Relaxed structures from a DFT study of an adlayer of CHC on Hf/N-terminated HfN(100)

They can include metastable forms and reference structures, such as a clean host or a free molecule. Learned potentials proposed many of the starting structures, and made any amorphous part.

A slab (C20H10Hf40N40), relaxed in rev-vdW-DF2 with the first 40 atoms held:
110
Lattice="10.1277 0 0 0 10.1277 0 0 0 25" pbc="T T F"
N 0.01 0 6
Hf 5.074 0 6
N 3.048 1.013 6
Hf 8.112 1.013 6
Hf 1.023 2.026 6
N 6.087 2.026 6
Hf 4.061 3.038 6
N 9.125 3.038 6
N 2.035 4.051 6
Hf 7.099 4.051 6
Hf 0.01 5.064 6
N 5.074 5.064 6
Hf 3.048 6.077 6
N 8.112 6.077 6
N 1.023 7.089 6
Hf 6.087 7.089 6
N 4.061 8.102 6
Hf 9.125 8.102 6
Hf 2.035 9.115 6
N 7.099 9.115 6
Hf 0.01 0 8.265
N 5.074 0 8.265
Hf 3.048 1.013 8.265
N 8.112 1.013 8.265
N 1.023 2.026 8.265
Hf 6.087 2.026 8.265
N 4.061 3.038 8.265
Hf 9.125 3.038 8.265
Hf 2.035 4.051 8.265
N 7.099 4.051 8.265
N 0.01 5.064 8.265
Hf 5.074 5.064 8.265
N 3.048 6.077 8.265
Hf 8.112 6.077 8.265
Hf 1.023 7.089 8.265
N 6.087 7.089 8.265
Hf 4.061 8.102 8.265
N 9.125 8.102 8.265
N 2.035 9.115 8.265
Hf 7.099 9.115 8.265
Hf 8.104 1.008 10.479
Hf 4.046 3.021 10.546
Hf 7.118 4.06 10.546
Hf 3.057 6.086 10.465
N 8.114 6.073 10.547
N 0.019 0.004 10.618
N 3.041 1.01 10.584
Hf 1.033 2.021 10.569
N 6.068 2.014 10.627
N 9.131 3.04 10.637
N 2.031 4.053 10.637
N 5.091 5.059 10.6
Hf 10.123 5.08 10.569
N 1.021 7.091 10.627
Hf 6.108 7.095 10.567
N 4.06 8.104 10.579
Hf 9.122 8.088 10.567
Hf 2.044 9.119 10.588
N 7.098 9.116 10.628
Hf 5.043 10.109 10.595
N 3.045 6.107 12.532
N 8.117 1.021 12.568
N 1.002 2.077 12.722
N 4.063 3.059 12.682
N 7.112 3.996 12.683
N 0.011 5.046 12.715
N 6.072 7.114 12.684
N 9.118 8.118 12.694
N 5.049 10.072 12.741
N 2.074 9.093 12.752
Hf 6.026 1.968 13.007
Hf 9.071 3.05 13.027
Hf 5.145 5.097 12.954
Hf 0.064 0.01 13.103
Hf 2.086 4.135 13.065
Hf 0.969 7.048 13.132
Hf 7.186 9.114 13.075
Hf 3.994 8.076 13.188
Hf 2.981 1.167 13.465
Hf 8.095 6.067 13.592
C 7.77 1.173 14.007
C 3.455 5.874 13.952
C 8.75 0.464 14.716
C 2.36 6.336 14.681
C 1.264 0.262 14.953
C 4.621 1.585 14.978
C 2.384 2.902 14.966
C 8.775 4.345 14.99
C 6.418 5.358 14.955
C 9.651 6.89 15.05
C 7.344 7.751 14.958
C 4.066 8.453 15.382
C 5.629 1.929 15.607
C 5.411 4.992 15.569
C 6.893 8.727 15.567
C 9.161 3.381 15.659
H 8.699 0.406 15.808
C 1.945 3.739 15.759
H 2.429 6.312 15.771
C 0.216 7.528 15.841
C 2.068 0.443 15.875
H 6.447 2.217 16.243
H 4.571 4.726 16.184
H 6.5 9.524 16.169
H 9.488 2.588 16.306
H 1.555 4.401 16.508
H 0.847 8.059 16.529
C 4.083 8.371 16.608
H 2.688 0.594 16.736
H 4.136 8.316 17.678

A slab (C20H10Hf40N40), relaxed in rev-vdW-DF2 with the first 40 atoms held:
110
Lattice="10.1277 0 0 0 10.1277 0 0 0 25" pbc="T T F"
N 0.01 0 6
Hf 5.074 0 6
N 3.048 1.013 6
Hf 8.112 1.013 6
Hf 1.023 2.026 6
N 6.087 2.026 6
Hf 4.061 3.038 6
N 9.125 3.038 6
N 2.035 4.051 6
Hf 7.099 4.051 6
Hf 0.01 5.064 6
N 5.074 5.064 6
Hf 3.048 6.077 6
N 8.112 6.077 6
N 1.023 7.089 6
Hf 6.087 7.089 6
N 4.061 8.102 6
Hf 9.125 8.102 6
Hf 2.035 9.115 6
N 7.099 9.115 6
Hf 0.01 0 8.265
N 5.074 0 8.265
Hf 3.048 1.013 8.265
N 8.112 1.013 8.265
N 1.023 2.026 8.265
Hf 6.087 2.026 8.265
N 4.061 3.038 8.265
Hf 9.125 3.038 8.265
Hf 2.035 4.051 8.265
N 7.099 4.051 8.265
N 0.01 5.064 8.265
Hf 5.074 5.064 8.265
N 3.048 6.077 8.265
Hf 8.112 6.077 8.265
Hf 1.023 7.089 8.265
N 6.087 7.089 8.265
Hf 4.061 8.102 8.265
N 9.125 8.102 8.265
N 2.035 9.115 8.265
Hf 7.099 9.115 8.265
Hf 8.105 1.012 10.471
Hf 10.122 5.059 10.542
Hf 3.054 6.08 10.467
N 0.014 0.002 10.613
N 3.048 1.016 10.552
Hf 1.045 2.015 10.577
N 6.07 2.025 10.619
Hf 4.049 3.036 10.562
N 9.125 3.037 10.63
N 2.035 4.049 10.635
Hf 7.094 4.072 10.565
N 5.082 5.072 10.623
N 8.111 6.077 10.576
N 1.008 7.094 10.61
Hf 6.104 7.088 10.594
N 4.064 8.103 10.635
Hf 9.099 8.1 10.55
Hf 2.043 9.137 10.565
N 7.094 9.113 10.603
Hf 5.053 10.123 10.572
N 3.092 6.073 12.548
N 8.14 1.014 12.55
N 1.016 2.047 12.72
N 4.061 3.078 12.718
N 7.099 4.019 12.699
N 0.018 5.023 12.675
N 6.103 7.119 12.739
N 9.101 8.108 12.71
N 2.034 9.095 12.702
N 5.079 10.095 12.704
Hf 0.965 7.064 12.943
Hf 6.03 1.982 12.985
Hf 9.092 3.009 13.019
Hf 0.071 0.015 13.119
Hf 2.126 4.079 13.061
Hf 4.011 8.088 13.082
Hf 7.18 9.134 13.126
Hf 5.151 5.132 13.181
Hf 8.2 6.001 13.457
Hf 3.037 1.029 13.616
C 7.757 1.177 13.98
C 2.643 6.256 13.956
C 8.748 0.517 14.708
C 3.708 5.78 14.72
C 8.877 4.309 14.923
C 9.74 6.759 14.945
C 4.731 1.664 14.985
C 2.378 2.763 14.995
C 6.693 5.413 15.042
C 3.751 9.415 14.987
C 1.229 0.303 15.115
C 7.223 8.415 15.22
C 0.619 7.17 15.535
C 5.777 1.928 15.588
C 9.283 3.362 15.605
C 1.986 3.744 15.637
C 4.231 8.496 15.657
H 8.674 0.456 15.797
C 5.924 4.893 15.85
H 3.603 5.831 15.81
H 1.433 7.543 16.13
H 6.631 2.084 16.22
C 1.345 0.245 16.34
H 9.621 2.584 16.265
H 1.632 4.544 16.26
H 4.694 7.783 16.309
C 7.328 8.138 16.412
H 5.274 4.48 16.597
H 1.504 0.181 17.4
H 7.431 7.843 17.438

A slab (C22H11Hf40N40), relaxed in rev-vdW-DF2 with the first 40 atoms held:
113
Lattice="10.1277 0 0 0 10.1277 0 0 0 25" pbc="T T F"
N 0.01 0 6
Hf 5.074 0 6
N 3.048 1.013 6
Hf 8.112 1.013 6
Hf 1.023 2.026 6
N 6.087 2.026 6
Hf 4.061 3.038 6
N 9.125 3.038 6
N 2.035 4.051 6
Hf 7.099 4.051 6
Hf 0.01 5.064 6
N 5.074 5.064 6
Hf 3.048 6.077 6
N 8.112 6.077 6
N 1.023 7.089 6
Hf 6.087 7.089 6
N 4.061 8.102 6
Hf 9.125 8.102 6
Hf 2.035 9.115 6
N 7.099 9.115 6
Hf 0.01 0 8.265
N 5.074 0 8.265
Hf 3.048 1.013 8.265
N 8.112 1.013 8.265
N 1.023 2.026 8.265
Hf 6.087 2.026 8.265
N 4.061 3.038 8.265
Hf 9.125 3.038 8.265
Hf 2.035 4.051 8.265
N 7.099 4.051 8.265
N 0.01 5.064 8.265
Hf 5.074 5.064 8.265
N 3.048 6.077 8.265
Hf 8.112 6.077 8.265
Hf 1.023 7.089 8.265
N 6.087 7.089 8.265
Hf 4.061 8.102 8.265
N 9.125 8.102 8.265
N 2.035 9.115 8.265
Hf 7.099 9.115 8.265
N 0.01 0 10.513
Hf 5.077 0.014 10.538
Hf 1.021 2.025 10.53
Hf 4.074 3.049 10.549
Hf 7.087 4.034 10.547
Hf 0.014 5.069 10.53
N 1.023 7.092 10.507
Hf 6.082 7.072 10.538
N 3.064 1.03 10.59
Hf 8.143 0.98 10.599
N 6.106 2.011 10.617
N 9.102 3.021 10.624
N 2.059 4.071 10.618
N 5.057 5.074 10.616
Hf 3.017 6.108 10.607
N 8.097 6.057 10.592
N 4.054 8.116 10.645
Hf 9.158 8.083 10.553
Hf 2.001 9.136 10.564
N 7.104 9.1 10.653
N 1.056 2.141 12.608
N 10.119 4.983 12.618
N 5.16 0.026 12.653
N 4.139 3.087 12.673
N 7.017 3.989 12.672
N 6.013 7.066 12.658
N 9.129 7.969 12.65
N 2.003 9.27 12.665
N 8.179 0.918 12.758
N 3.003 6.152 12.758
Hf 4.07 8.19 13.042
Hf 7.085 9.013 13.037
Hf 9.056 3.047 13.122
Hf 2.116 4.055 13.121
Hf 3.219 1.08 13.198
Hf 6.121 2.007 13.194
Hf 5.039 5.078 13.201
Hf 7.954 5.981 13.183
Hf 0.052 0.055 13.634
Hf 0.86 6.997 13.717
C 0.76 2.188 14.044
C 0.288 4.81 14.064
C 9.095 8.403 14.097
C 2.044 8.783 14.085
C 1.905 1.94 14.78
C 9.246 5.072 14.771
C 8.404 7.435 14.808
C 5.399 8.618 14.835
C 2.895 9.611 14.793
C 4.606 1.632 14.892
C 7.536 2.429 14.887
C 3.614 4.649 14.893
C 6.531 5.556 14.892
C 6.321 9.119 15.497
C 8.479 2.592 15.668
C 2.663 4.475 15.661
C 9.932 0.075 15.821
C 5.277 2.042 15.842
C 5.756 5.452 15.846
H 1.868 1.936 15.871
H 9.246 5.04 15.862
C 1.115 6.984 15.895
H 8.332 7.514 15.894
H 3.021 9.471 15.87
H 7.045 9.518 16.191
H 9.231 2.634 16.431
H 1.909 4.428 16.423
H 5.768 2.38 16.733
H 5.175 5.415 16.747
C 9.774 10.095 17.033
C 1.278 7.066 17.108
H 9.655 9.993 18.094
H 1.43 7.161 18.165

A slab (C22H11Hf40N40), relaxed in rev-vdW-DF2 with the first 40 atoms held:
113
Lattice="10.1277 0 0 0 10.1277 0 0 0 25" pbc="T T F"
N 0.01 0 6
Hf 5.074 0 6
N 3.048 1.013 6
Hf 8.112 1.013 6
Hf 1.023 2.026 6
N 6.087 2.026 6
Hf 4.061 3.038 6
N 9.125 3.038 6
N 2.035 4.051 6
Hf 7.099 4.051 6
Hf 0.01 5.064 6
N 5.074 5.064 6
Hf 3.048 6.077 6
N 8.112 6.077 6
N 1.023 7.089 6
Hf 6.087 7.089 6
N 4.061 8.102 6
Hf 9.125 8.102 6
Hf 2.035 9.115 6
N 7.099 9.115 6
Hf 0.01 0 8.265
N 5.074 0 8.265
Hf 3.048 1.013 8.265
N 8.112 1.013 8.265
N 1.023 2.026 8.265
Hf 6.087 2.026 8.265
N 4.061 3.038 8.265
Hf 9.125 3.038 8.265
Hf 2.035 4.051 8.265
N 7.099 4.051 8.265
N 0.01 5.064 8.265
Hf 5.074 5.064 8.265
N 3.048 6.077 8.265
Hf 8.112 6.077 8.265
Hf 1.023 7.089 8.265
N 6.087 7.089 8.265
Hf 4.061 8.102 8.265
N 9.125 8.102 8.265
N 2.035 9.115 8.265
Hf 7.099 9.115 8.265
Hf 8.113 1 10.501
Hf 7.092 4.048 10.548
Hf 3.043 6.104 10.521
N 1.027 7.099 10.508
Hf 9.135 8.1 10.537
N 0.028 0.001 10.623
N 3.046 1.004 10.551
Hf 1.047 2.01 10.559
N 6.074 2.007 10.602
Hf 4.057 3.027 10.576
N 9.134 3.058 10.611
N 2.04 4.058 10.619
Hf 0.023 5.107 10.561
N 5.077 5.076 10.643
N 8.109 6.07 10.593
Hf 6.091 7.105 10.58
N 4.06 8.114 10.566
Hf 2.046 9.1 10.639
N 7.095 9.111 10.584
Hf 5.046 10.118 10.609
N 8.112 0.964 12.602
N 3.049 6.212 12.624
N 9.129 8.04 12.622
N 0.996 2.067 12.7
N 4.081 3.078 12.707
N 7.058 3.939 12.662
N 0.091 5.114 12.712
N 6.064 7.11 12.693
N 5.076 10.119 12.734
N 1.96 9.026 12.765
Hf 6.051 1.95 13.049
Hf 9.127 3.097 12.965
Hf 2.069 4.061 12.983
Hf 5.073 5.15 13.073
Hf 0.09 10.108 13.086
Hf 8.062 5.963 13.286
Hf 7.07 9.038 13.285
Hf 4.087 8.177 13.423
Hf 0.918 7.04 13.547
Hf 2.979 1.126 13.675
C 8.24 1.397 14.005
C 2.962 5.72 14.024
C 9.226 8.456 14.073
C 7.35 0.696 14.773
C 3.782 6.499 14.841
C 8.618 7.431 14.81
C 8.819 4.479 14.85
C 6.528 5.311 14.898
C 1.246 0.555 15.02
C 5.082 1.833 15.011
C 2.32 2.837 14.984
C 3.31 9.602 15.074
C 6.084 8.489 15.23
C 9.187 3.496 15.508
C 1.965 3.817 15.643
C 5.73 4.721 15.633
C 0.294 0.172 15.708
C 0.924 6.88 15.765
C 3.259 8.569 15.768
H 7.281 0.834 15.854
H 3.893 6.215 15.885
H 8.572 7.505 15.895
C 4.404 1.505 15.994
H 9.462 2.7 16.176
H 1.661 4.665 16.238
H 5.088 4.225 16.336
C 6.109 8.327 16.448
H 9.707 9.888 16.396
H 3.12 7.974 16.65
H 3.914 1.323 16.932
C 0.859 6.77 16.987
H 6.087 8.146 17.505
H 0.763 6.682 18.052

A slab (C22H11Hf40N40), relaxed in rev-vdW-DF2 with the first 40 atoms held:
113
Lattice="10.1277 0 0 0 10.1277 0 0 0 25" pbc="T T F"
N 0.01 0 6
Hf 5.074 0 6
N 3.048 1.013 6
Hf 8.112 1.013 6
Hf 1.023 2.026 6
N 6.087 2.026 6
Hf 4.061 3.038 6
N 9.125 3.038 6
N 2.035 4.051 6
Hf 7.099 4.051 6
Hf 0.01 5.064 6
N 5.074 5.064 6
Hf 3.048 6.077 6
N 8.112 6.077 6
N 1.023 7.089 6
Hf 6.087 7.089 6
N 4.061 8.102 6
Hf 9.125 8.102 6
Hf 2.035 9.115 6
N 7.099 9.115 6
Hf 0.01 0 8.265
N 5.074 0 8.265
Hf 3.048 1.013 8.265
N 8.112 1.013 8.265
N 1.023 2.026 8.265
Hf 6.087 2.026 8.265
N 4.061 3.038 8.265
Hf 9.125 3.038 8.265
Hf 2.035 4.051 8.265
N 7.099 4.051 8.265
N 0.01 5.064 8.265
Hf 5.074 5.064 8.265
N 3.048 6.077 8.265
Hf 8.112 6.077 8.265
Hf 1.023 7.089 8.265
N 6.087 7.089 8.265
Hf 4.061 8.102 8.265
N 9.125 8.102 8.265
N 2.035 9.115 8.265
Hf 7.099 9.115 8.265
Hf 8.109 0.997 10.499
Hf 7.102 4.037 10.547
Hf 3.052 6.103 10.513
N 1.024 7.108 10.508
Hf 9.12 8.111 10.543
N 0.024 0.015 10.621
N 3.043 1.001 10.554
Hf 1.056 2.031 10.572
N 6.07 1.999 10.611
Hf 4.062 3.031 10.58
N 9.147 3.059 10.61
N 2.052 4.065 10.626
Hf 0.04 5.12 10.577
N 5.091 5.055 10.6
N 8.114 6.068 10.599
Hf 6.09 7.092 10.582
N 4.054 8.11 10.59
N 7.075 9.114 10.569
Hf 5.036 10.107 10.62
Hf 2.027 9.1 10.662
N 8.086 0.949 12.609
N 3.144 6.09 12.579
N 9.022 8.138 12.621
N 1.026 2.103 12.7
N 4.078 3.058 12.717
N 7.092 3.907 12.667
N 0.103 5.141 12.711
N 6.079 7.07 12.683
N 1.913 9.075 12.776
N 5.021 10.106 12.756
Hf 6.048 1.93 13.043
Hf 9.153 3.112 12.961
Hf 0.05 0.019 13.081
Hf 2.144 4.136 13.068
Hf 5.173 5.089 13.145
Hf 8.076 5.97 13.255
Hf 4.051 8.059 13.37
Hf 7.012 9.027 13.354
Hf 0.79 7.097 13.639
Hf 2.957 1.11 13.65
C 8.234 1.418 13.995
C 2.708 6.223 14.001
C 9.159 8.523 14.074
C 3.838 5.804 14.719
C 7.366 0.727 14.801
C 8.864 4.49 14.821
C 8.641 7.422 14.787
C 1.222 0.602 15.024
C 5.067 1.856 15.019
C 2.321 2.856 14.99
C 6.658 5.32 14.953
C 5.551 8.249 15.033
C 3.221 9.545 15.11
C 9.265 3.503 15.455
C 1.92 3.83 15.635
C 0.272 0.225 15.716
H 3.8 5.819 15.813
H 7.323 0.951 15.871
C 6.102 4.762 15.897
C 0.863 6.909 15.862
H 8.627 7.438 15.875
C 6.363 8.549 15.912
C 3.229 8.624 15.927
C 4.4 1.641 16.035
H 9.518 2.708 16.134
H 1.596 4.672 16.229
H 9.696 9.938 16.413
H 5.61 4.293 16.726
H 3.203 7.853 16.669
H 6.949 8.772 16.783
H 3.88 1.482 16.96
C 0.874 6.76 17.083
H 0.847 6.641 18.15

A slab (C24H12Hf40N40), relaxed in rev-vdW-DF2 with the first 40 atoms held:
116
Lattice="10.1277 0 0 0 10.1277 0 0 0 25" pbc="T T F"
N 0.01 0 6
Hf 5.074 0 6
N 3.048 1.013 6
Hf 8.112 1.013 6
Hf 1.023 2.026 6
N 6.087 2.026 6
Hf 4.061 3.038 6
N 9.125 3.038 6
N 2.035 4.051 6
Hf 7.099 4.051 6
Hf 0.01 5.064 6
N 5.074 5.064 6
Hf 3.048 6.077 6
N 8.112 6.077 6
N 1.023 7.089 6
Hf 6.087 7.089 6
N 4.061 8.102 6
Hf 9.125 8.102 6
Hf 2.035 9.115 6
N 7.099 9.115 6
Hf 0.01 0 8.265
N 5.074 0 8.265
Hf 3.048 1.013 8.265
N 8.112 1.013 8.265
N 1.023 2.026 8.265
Hf 6.087 2.026 8.265
N 4.061 3.038 8.265
Hf 9.125 3.038 8.265
Hf 2.035 4.051 8.265
N 7.099 4.051 8.265
N 0.01 5.064 8.265
Hf 5.074 5.064 8.265
N 3.048 6.077 8.265
Hf 8.112 6.077 8.265
Hf 1.023 7.089 8.265
N 6.087 7.089 8.265
Hf 4.061 8.102 8.265
N 9.125 8.102 8.265
N 2.035 9.115 8.265
Hf 7.099 9.115 8.265
Hf 1.026 2.019 10.535
Hf 0.009 5.065 10.535
N 1.022 7.09 10.501
Hf 2.008 9.132 10.549
N 0.013 10.126 10.499
Hf 5.083 0.007 10.569
N 3.073 1.035 10.59
Hf 8.144 0.981 10.596
N 6.101 2.009 10.622
N 9.102 3.021 10.614
Hf 4.081 3.056 10.576
Hf 7.076 4.045 10.566
N 2.056 4.06 10.606
N 5.057 5.083 10.59
Hf 3.018 6.097 10.6
N 8.097 6.06 10.589
Hf 6.084 7.08 10.565
Hf 9.158 8.085 10.566
N 7.108 9.106 10.606
N 4.054 8.109 10.652
N 1.062 2.116 12.61
N 10.099 4.958 12.618
N 2.053 9.296 12.634
N 8.187 0.924 12.735
N 4.137 3.099 12.709
N 7.012 4.011 12.683
N 2.923 6.118 12.719
N 6.058 7.139 12.69
N 9.161 7.959 12.658
N 5.13 10.103 12.719
Hf 9.029 3.022 13.128
Hf 2.12 4.043 13.127
Hf 4.006 8.13 13.06
Hf 7.154 9.074 13.1
Hf 6.109 2.018 13.193
Hf 7.95 5.978 13.216
Hf 3.212 1.086 13.253
Hf 4.999 5.176 13.39
Hf 0.128 0.058 13.695
Hf 0.884 6.971 13.699
C 0.739 2.227 14.043
C 0.277 4.806 14.059
C 9.149 8.382 14.114
C 2 8.793 14.051
C 1.884 2.009 14.785
C 9.252 5.049 14.785
C 8.422 7.449 14.833
C 2.724 9.699 14.814
C 7.523 2.396 14.887
C 4.51 6.875 14.877
C 4.85 1.747 15.037
C 3.519 4.624 14.975
C 6.629 5.346 14.977
C 6.733 9.519 15.203
C 8.48 2.533 15.654
C 2.545 4.476 15.718
C 4.424 7.746 15.74
C 10.121 0.09 15.888
H 1.832 2.025 15.873
C 6.109 4.703 15.89
H 9.264 5.018 15.876
C 1.093 6.983 15.885
H 8.348 7.556 15.915
H 2.719 9.58 15.897
C 4.486 1.785 16.206
H 9.235 2.524 16.417
C 6.803 9.715 16.411
H 1.765 4.458 16.454
H 4.384 8.422 16.568
H 5.678 4.158 16.706
C 10.098 0.051 17.114
C 1.183 7.062 17.105
H 4.137 1.796 17.221
H 6.848 9.942 17.458
H 1.279 7.151 18.17
H 10.039 10.105 18.182

A slab (C24H12Hf40N40), relaxed in rev-vdW-DF2 with the first 40 atoms held:
116
Lattice="10.1277 0 0 0 10.1277 0 0 0 25" pbc="T T F"
N 0.01 0 6
Hf 5.074 0 6
N 3.048 1.013 6
Hf 8.112 1.013 6
Hf 1.023 2.026 6
N 6.087 2.026 6
Hf 4.061 3.038 6
N 9.125 3.038 6
N 2.035 4.051 6
Hf 7.099 4.051 6
Hf 0.01 5.064 6
N 5.074 5.064 6
Hf 3.048 6.077 6
N 8.112 6.077 6
N 1.023 7.089 6
Hf 6.087 7.089 6
N 4.061 8.102 6
Hf 9.125 8.102 6
Hf 2.035 9.115 6
N 7.099 9.115 6
Hf 0.01 0 8.265
N 5.074 0 8.265
Hf 3.048 1.013 8.265
N 8.112 1.013 8.265
N 1.023 2.026 8.265
Hf 6.087 2.026 8.265
N 4.061 3.038 8.265
Hf 9.125 3.038 8.265
Hf 2.035 4.051 8.265
N 7.099 4.051 8.265
N 0.01 5.064 8.265
Hf 5.074 5.064 8.265
N 3.048 6.077 8.265
Hf 8.112 6.077 8.265
Hf 1.023 7.089 8.265
N 6.087 7.089 8.265
Hf 4.061 8.102 8.265
N 9.125 8.102 8.265
N 2.035 9.115 8.265
Hf 7.099 9.115 8.265
N 0.01 0 10.5
Hf 1.021 2.019 10.531
Hf 0.009 5.067 10.532
N 1.022 7.087 10.496
Hf 5.088 0.008 10.57
N 3.07 1.033 10.595
Hf 8.138 0.984 10.603
N 6.102 2.009 10.62
N 9.099 3.023 10.616
Hf 4.084 3.058 10.571
Hf 7.073 4.042 10.574
N 2.056 4.061 10.605
N 5.061 5.085 10.588
Hf 3.021 6.095 10.592
N 8.096 6.057 10.591
Hf 6.086 7.081 10.565
Hf 9.156 8.086 10.565
Hf 2.005 9.128 10.552
N 7.11 9.108 10.606
N 4.055 8.108 10.653
N 1.047 2.119 12.608
N 10.103 4.962 12.611
N 2.023 9.251 12.638
N 8.173 0.94 12.749
N 4.146 3.12 12.694
N 7.006 4.006 12.702
N 2.938 6.117 12.717
N 6.062 7.141 12.694
N 9.154 7.96 12.65
N 5.143 10.093 12.713
Hf 9.042 3.03 13.125
Hf 2.128 4.052 13.118
Hf 4.008 8.127 13.051
Hf 7.157 9.08 13.106
Hf 3.203 1.096 13.19
Hf 7.96 5.982 13.216
Hf 6.111 2.024 13.267
Hf 5.009 5.183 13.394
Hf 0.149 0.075 13.704
Hf 0.907 6.995 13.688
C 0.293 4.831 14.05
C 0.752 2.247 14.05
C 9.166 8.392 14.099
C 2.018 8.8 14.074
C 1.909 2.009 14.77
C 9.271 5.064 14.781
C 8.452 7.454 14.827
C 2.705 9.763 14.801
C 4.546 1.632 14.895
C 7.577 2.419 14.911
C 4.494 6.878 14.876
C 3.543 4.601 14.981
C 6.652 5.393 15.002
C 6.738 9.492 15.231
C 8.553 2.552 15.656
C 2.577 4.449 15.734
C 4.363 7.746 15.736
C 5.273 2.003 15.818
C 0.006 0.098 15.897
H 1.902 2.023 15.859
H 9.288 5.041 15.872
C 1.107 6.982 15.877
H 8.393 7.554 15.91
H 2.725 9.686 15.888
C 6.163 4.923 16.029
H 9.325 2.548 16.401
H 1.796 4.434 16.469
C 6.769 9.571 16.455
H 4.261 8.414 16.565
H 5.831 2.228 16.703
H 5.696 4.617 16.944
C 10.111 0.061 17.122
C 1.19 7.044 17.099
H 6.791 9.654 17.524
H 1.276 7.117 18.165
H 10.06 10.121 18.191

A slab (C24H12Hf40N40), relaxed in rev-vdW-DF2 with the first 40 atoms held:
116
Lattice="10.1277 0 0 0 10.1277 0 0 0 25" pbc="T T F"
N 0.01 0 6
Hf 5.074 0 6
N 3.048 1.013 6
Hf 8.112 1.013 6
Hf 1.023 2.026 6
N 6.087 2.026 6
Hf 4.061 3.038 6
N 9.125 3.038 6
N 2.035 4.051 6
Hf 7.099 4.051 6
Hf 0.01 5.064 6
N 5.074 5.064 6
Hf 3.048 6.077 6
N 8.112 6.077 6
N 1.023 7.089 6
Hf 6.087 7.089 6
N 4.061 8.102 6
Hf 9.125 8.102 6
Hf 2.035 9.115 6
N 7.099 9.115 6
Hf 0.01 0 8.265
N 5.074 0 8.265
Hf 3.048 1.013 8.265
N 8.112 1.013 8.265
N 1.023 2.026 8.265
Hf 6.087 2.026 8.265
N 4.061 3.038 8.265
Hf 9.125 3.038 8.265
Hf 2.035 4.051 8.265
N 7.099 4.051 8.265
N 0.01 5.064 8.265
Hf 5.074 5.064 8.265
N 3.048 6.077 8.265
Hf 8.112 6.077 8.265
Hf 1.023 7.089 8.265
N 6.087 7.089 8.265
Hf 4.061 8.102 8.265
N 9.125 8.102 8.265
N 2.035 9.115 8.265
Hf 7.099 9.115 8.265
Hf 1.026 2.019 10.534
Hf 0.009 5.066 10.535
N 1.022 7.091 10.502
Hf 2.008 9.133 10.548
N 0.013 10.126 10.499
Hf 5.083 0.007 10.569
N 3.073 1.036 10.589
Hf 8.144 0.981 10.596
N 6.101 2.009 10.622
N 9.102 3.022 10.615
Hf 4.081 3.057 10.576
Hf 7.076 4.045 10.566
N 2.056 4.061 10.605
N 5.057 5.084 10.59
Hf 3.018 6.098 10.6
N 8.098 6.06 10.59
Hf 6.084 7.08 10.565
Hf 9.158 8.085 10.566
N 7.108 9.107 10.606
N 4.054 8.109 10.652
N 1.063 2.118 12.609
N 10.101 4.96 12.618
N 2.052 9.298 12.633
N 8.187 0.925 12.735
N 4.137 3.1 12.709
N 7.012 4.012 12.683
N 2.924 6.118 12.719
N 6.058 7.139 12.69
N 9.161 7.96 12.659
N 5.13 10.103 12.72
Hf 9.029 3.024 13.127
Hf 2.12 4.045 13.128
Hf 4.005 8.13 13.058
Hf 7.152 9.074 13.1
Hf 6.11 2.019 13.195
Hf 7.95 5.978 13.216
Hf 3.212 1.087 13.253
Hf 4.999 5.176 13.391
Hf 0.124 0.059 13.694
Hf 0.881 6.971 13.7
C 0.74 2.226 14.042
C 1.999 8.794 14.049
C 0.278 4.805 14.06
C 9.147 8.383 14.115
C 1.885 2.011 14.784
C 9.252 5.051 14.785
C 8.423 7.448 14.834
C 2.723 9.699 14.813
C 7.524 2.397 14.887
C 4.509 6.878 14.877
C 4.85 1.748 15.038
C 3.52 4.624 14.977
C 6.63 5.347 14.977
C 6.736 9.522 15.203
C 8.482 2.536 15.653
C 2.547 4.476 15.72
C 4.429 7.75 15.74
C 10.121 0.093 15.887
H 1.832 2.027 15.873
C 6.111 4.705 15.891
H 9.263 5.019 15.875
C 1.093 6.984 15.886
H 8.349 7.555 15.915
H 2.715 9.576 15.897
C 4.484 1.777 16.207
H 9.238 2.53 16.415
C 6.815 9.724 16.409
H 1.766 4.461 16.455
H 4.395 8.429 16.567
H 5.681 4.164 16.71
C 10.103 0.059 17.113
C 1.187 7.065 17.106
H 4.134 1.783 17.222
H 6.87 9.954 17.455
H 1.283 7.154 18.17
H 10.053 10.12 18.182
